Relaxed structures from a DFT study of the aqueous cleavage of the Si-H bond of Si(GeH3)F2-H (a cluster model of SiGe) by HF; 3 further explicit waters

They can include metastable forms and fragments. Learned potentials proposed many of the starting structures.

The reactants' complex (3 F, 1 Ge, 11 H, 3 O and 1 Si atoms, singlet), relaxed in B3LYP-D4 in a continuum of water:
19
pbc="F F F"
F -0.821 -0.23 -1.67
Si -1.577 1.019 -0.957
F -2.451 1.593 -2.221
Ge -0.075 2.771 -0.356
H -2.618 0.528 -0.041
F 1.509 -2.97 -0.502
O -0.317 -0.104 1.043
O -0.69 -2.703 0.483
O 2.292 -0.442 0.409
H -0.288 3.149 1.12
H -0.321 4.013 -1.235
H 1.375 2.293 -0.554
H -0.805 -3.253 1.275
H 0.666 -0.134 0.901
H 2.174 -1.318 -0.013
H 0.583 -2.899 -0.085
H -0.672 -1.76 0.802
H -0.455 0.28 1.922
H 2.493 0.166 -0.32

The products' complex (3 F, 1 Ge, 11 H, 3 O and 1 Si atoms, singlet), relaxed in B3LYP-D4 in a continuum of water:
19
pbc="F F F"
F -0.391 -0.198 -2.951
Si 0.539 0.299 -1.6
F 1.529 1.161 -2.592
Ge 1.056 -1.962 -1.01
H -2.324 -1.506 1.02
F 1.475 0.857 -0.244
O -0.779 1.179 -0.991
O -1.291 1.672 1.428
O 0.785 0.62 2.355
H 1.141 -2.16 0.521
H 2.439 -2.362 -1.579
H 0.037 -2.987 -1.554
H 0.645 -0.299 2.634
H -1.582 1.118 -1.532
H -0.467 1.244 1.923
H -1.107 1.514 0.413
H 1.222 0.566 1.476
H -1.648 -1.389 0.692
H -1.28 2.632 1.592

An intermediate (3 F, 1 Ge, 11 H, 3 O and 1 Si atoms, singlet), relaxed in B3LYP-D4 in a continuum of water:
19
pbc="F F F"
F -1.122 1.206 -3.195
Si -0.394 -0.023 -2.242
F 0.983 0.902 -2.078
Ge -2.016 0.235 -0.494
H -0.393 -0.976 -3.372
F 0.44 -1.3 -1.267
O 1.431 -0.808 1.032
O 2.038 1.598 0.433
O -0.388 -0.853 2.84
H -1.531 1.307 0.513
H -3.392 0.709 -1.015
H -2.255 -1.055 0.325
H 1.022 -1.086 0.154
H 1.72 0.17 0.885
H 0.699 -0.835 1.752
H 1.774 1.562 -0.507
H 2.99 1.787 0.427
H -1.26 -0.89 2.411
H -0.345 -1.65 3.395
